Relaxed crystal structures

Hf2Si (I4/mcm), relaxed in r2SCAN:
{"group": "I4/mcm", "cell": {"a": 6.556, "c": 5.172}, "sites": [["Hf", "8h", 0.1568, 0.6568, 0], ["Si", "4a", 0, 0, 0.25]]}

Ti6CN2 (P42/mnm), relaxed in r2SCAN:
{"group": "P4_2/mnm", "cell": {"a": 4.958, "c": 9.179}, "sites": [["Ti", "4f", 0.2983, 0.2983, 0], ["Ti", "8j", 0.2972, 0.2972, 0.3302], ["C", "2a", 0, 0, 0], ["N", "4e", 0, 0, 0.3344]]}

Hf3PbN (Cmcm), relaxed in r2SCAN:
{"group": "Cmcm", "cell": {"a": 3.306, "b": 13.128, "c": 8.535}, "sites": [["Hf", "4c", 0, 0.0468, 0.25], ["Hf", "8f", 0, 0.3908, 0.0603], ["Pb", "4c", 0, 0.737, 0.25], ["N", "4a", 0, 0, 0]]}

Hf3PbN (Pm-3m), relaxed in r2SCAN:
{"group": "Pm-3m", "cell": {"a": 4.487}, "sites": [["Pb", "1a", 0, 0, 0], ["N", "1b", 0.5, 0.5, 0.5], ["Hf", "3c", 0, 0.5, 0.5]]}

Hf3TlN (Pm-3m), relaxed in r2SCAN:
{"group": "Pm-3m", "cell": {"a": 4.458}, "sites": [["Tl", "1a", 0, 0, 0], ["N", "1b", 0.5, 0.5, 0.5], ["Hf", "3c", 0, 0.5, 0.5]]}

Zr3TlN (Pm-3m), no spin, relaxed in r2SCAN:
{"group": "Pm-3m", "cell": {"a": 4.511}, "sites": [["Tl", "1a", 0, 0, 0], ["N", "1b", 0.5, 0.5, 0.5], ["Zr", "3c", 0, 0.5, 0.5]]}
